Relaxed structures: Fm-3m ScAs(100) on P63/mmc C(0001)

5 cells of ScAs(100) on 15 of C(0001), with [031] along [7-5-20]; the film is strained by +4.3% and +0.4% in the plane and −0.8% along its normal. The learned potential PET-MAD placed the film on the substrate, for up to three pairs of terminations. DFT then relaxed up to 6 Å on each side of the interface, with the rest of the substrate held and the rest of the film rigid, and the same atoms of each slab alone.

The interface (25 As, 120 C and 25 Sc atoms), relaxed in r2SCAN+rVV10:
170
Lattice="-2.456 8.5078 0 -8.596 -2.1269 0 0 0 40.32" pbc="T T F"
C -8.615 -0.713 7.377
C -6.159 -0.713 7.377
C -3.703 -0.713 7.377
C -7.387 -0.005 7.377
C -4.931 -0.005 7.377
C -2.475 -0.005 7.377
C -0.019 -0.005 7.377
C -7.387 1.413 7.377
C -4.931 1.414 7.377
C -2.475 1.414 7.377
C -8.615 2.122 7.377
C -6.159 2.122 7.377
C -3.703 2.122 7.377
C -1.247 2.122 7.377
C -8.615 3.541 7.377
C -6.159 3.54 7.377
C -3.703 3.541 7.377
C -1.247 3.541 7.377
C -9.843 4.249 7.377
C -7.387 4.249 7.377
C -4.931 4.249 7.377
C -2.475 4.249 7.377
C -9.843 5.668 7.377
C -7.387 5.668 7.377
C -4.931 5.668 7.377
C -2.475 5.668 7.377
C -8.615 6.376 7.377
C -6.159 6.376 7.377
C -3.703 6.376 7.377
C -3.703 7.794 7.377
C -7.374 -1.42 10.881
C -7.374 -0.002 10.88
C -4.918 -0.002 10.88
C -2.462 -0.002 10.88
C -0.006 -0.002 10.88
C -8.602 0.707 10.881
C -6.146 0.707 10.881
C -3.69 0.707 10.881
C -1.234 0.707 10.881
C -8.602 2.125 10.88
C -6.146 2.125 10.88
C -3.69 2.125 10.88
C -1.234 2.125 10.88
C -9.83 2.834 10.881
C -7.374 2.834 10.881
C -4.918 2.834 10.881
C -2.462 2.834 10.881
C -9.83 4.252 10.88
C -7.374 4.252 10.88
C -4.918 4.252 10.88
C -2.462 4.252 10.88
C -8.602 4.961 10.881
C -6.146 4.961 10.881
C -3.69 4.961 10.881
C -8.602 6.379 10.88
C -6.146 6.379 10.88
C -3.69 6.379 10.88
C -7.374 7.088 10.881
C -4.918 7.088 10.881
C -2.462 7.088 10.881
C -8.613 -0.649 14.309
C -6.157 -0.648 14.309
C -3.702 -0.648 14.309
C -7.388 0.062 14.309
C -4.933 0.062 14.309
C -2.476 0.062 14.31
C -0.02 0.061 14.31
C -7.384 1.478 14.31
C -4.929 1.479 14.31
C -2.473 1.478 14.31
C -8.615 2.188 14.309
C -6.159 2.189 14.309
C -3.704 2.188 14.309
C -1.247 2.188 14.31
C -8.612 3.604 14.31
C -6.156 3.605 14.31
C -3.701 3.605 14.31
C -1.245 3.604 14.31
C -9.843 4.315 14.311
C -7.387 4.315 14.31
C -4.931 4.316 14.31
C -2.476 4.315 14.31
C -9.841 5.732 14.309
C -7.385 5.731 14.308
C -4.93 5.732 14.309
C -2.473 5.732 14.309
C -8.615 6.443 14.309
C -6.16 6.444 14.31
C -3.704 6.442 14.311
C -3.702 7.859 14.308
C -7.287 -1.445 17.711
C -7.284 -0.029 17.716
C -4.83 -0.029 17.711
C -2.372 -0.028 17.709
C -8.515 0.682 17.718
C -6.06 0.683 17.712
C -3.604 0.681 17.716
C -1.148 0.683 17.708
C -8.512 2.099 17.72
C -6.057 2.099 17.714
C -3.6 2.099 17.715
C -1.143 2.099 17.709
C -9.745 2.81 17.719
C -7.287 2.811 17.719
C -4.833 2.808 17.715
C -2.374 2.81 17.713
C -9.74 4.225 17.717
C -7.286 4.227 17.718
C -4.827 4.224 17.715
C -2.372 4.226 17.715
C -8.517 4.936 17.713
C -6.059 4.937 17.718
C -3.603 4.934 17.71
C -10.969 6.353 17.716
C -8.512 6.352 17.71
C -6.056 6.354 17.716
C -3.602 6.35 17.71
C -7.287 7.063 17.713
C -4.831 7.064 17.71
C -2.377 7.062 17.718
As -8.827 -0.518 21.382
As -5.88 2.034 21.377
As -2.932 4.586 21.378
As -8.58 5.012 21.378
As -5.632 7.564 21.382
Sc -6.001 -0.731 21.552
Sc -3.056 1.821 21.552
Sc -8.703 2.245 21.551
Sc -5.756 4.8 21.551
Sc -2.807 7.351 21.551
Sc -8.825 -0.518 24.141
Sc -5.878 2.034 24.141
Sc -2.93 4.586 24.141
Sc -8.579 5.012 24.142
Sc -5.632 7.564 24.141
As -6 -0.731 24.177
As -3.054 1.822 24.177
As -8.702 2.247 24.177
As -5.755 4.799 24.177
As -2.807 7.351 24.177
Sc -5.999 -0.731 26.871
As -8.823 -0.519 26.871
Sc -3.052 1.821 26.871
As -5.876 2.034 26.871
Sc -8.7 2.246 26.871
As -2.929 4.586 26.871
Sc -5.753 4.799 26.871
As -8.578 5.011 26.871
Sc -2.806 7.351 26.871
As -5.63 7.564 26.871
As -6.002 -0.73 29.564
Sc -8.821 -0.516 29.591
As -3.054 1.822 29.564
Sc -5.874 2.036 29.591
As -8.703 2.248 29.564
Sc -2.927 4.588 29.591
As -5.756 4.8 29.564
Sc -8.576 5.014 29.591
As -2.809 7.353 29.564
Sc -5.628 7.566 29.591
Sc -6.001 -0.725 32.18
Sc -3.054 1.827 32.18
Sc -8.703 2.253 32.18
Sc -5.756 4.805 32.18
Sc -2.808 7.357 32.18
As -8.823 -0.515 32.355
As -5.876 2.037 32.355
As -2.929 4.59 32.355
As -8.577 5.015 32.355
As -5.63 7.567 32.355

The strained slab of Fm-3m ScAs(100) alone (25 As and 25 Sc atoms), relaxed in r2SCAN+rVV10:
50
Lattice="-2.456 8.5078 0 -8.596 -2.1269 0 0 0 24" pbc="T T F"
As -8.824 -0.509 6.517
As -5.877 2.043 6.518
As -2.93 4.596 6.516
As -8.577 5.021 6.517
As -5.631 7.575 6.518
Sc -6.001 -0.719 6.693
Sc -3.059 1.835 6.692
Sc -8.703 2.258 6.692
Sc -5.758 4.812 6.691
Sc -2.809 7.365 6.692
As -6.002 -0.723 9.308
Sc -8.827 -0.511 9.278
As -3.054 1.83 9.308
Sc -5.877 2.039 9.278
As -8.703 2.255 9.308
Sc -2.932 4.595 9.279
As -5.756 4.807 9.307
Sc -8.579 5.019 9.278
As -2.808 7.359 9.308
Sc -5.631 7.571 9.278
Sc -5.998 -0.724 12
As -8.823 -0.512 12
Sc -3.051 1.828 12
As -5.876 2.041 12
Sc -8.7 2.253 12
As -2.928 4.593 12
Sc -5.753 4.806 12
As -8.577 5.019 12
Sc -2.806 7.358 12
As -5.63 7.571 12
As -6.001 -0.723 14.693
Sc -8.821 -0.509 14.72
As -3.054 1.829 14.693
Sc -5.874 2.043 14.72
As -8.703 2.255 14.693
Sc -2.926 4.595 14.72
As -5.756 4.807 14.693
Sc -8.575 5.021 14.72
As -2.808 7.36 14.693
Sc -5.628 7.573 14.72
Sc -6.001 -0.718 17.308
Sc -3.054 1.834 17.308
Sc -8.702 2.26 17.308
Sc -5.755 4.812 17.308
Sc -2.808 7.364 17.308
As -8.822 -0.508 17.484
As -5.875 2.044 17.484
As -2.928 4.597 17.484
As -8.577 5.022 17.484
As -5.63 7.574 17.484
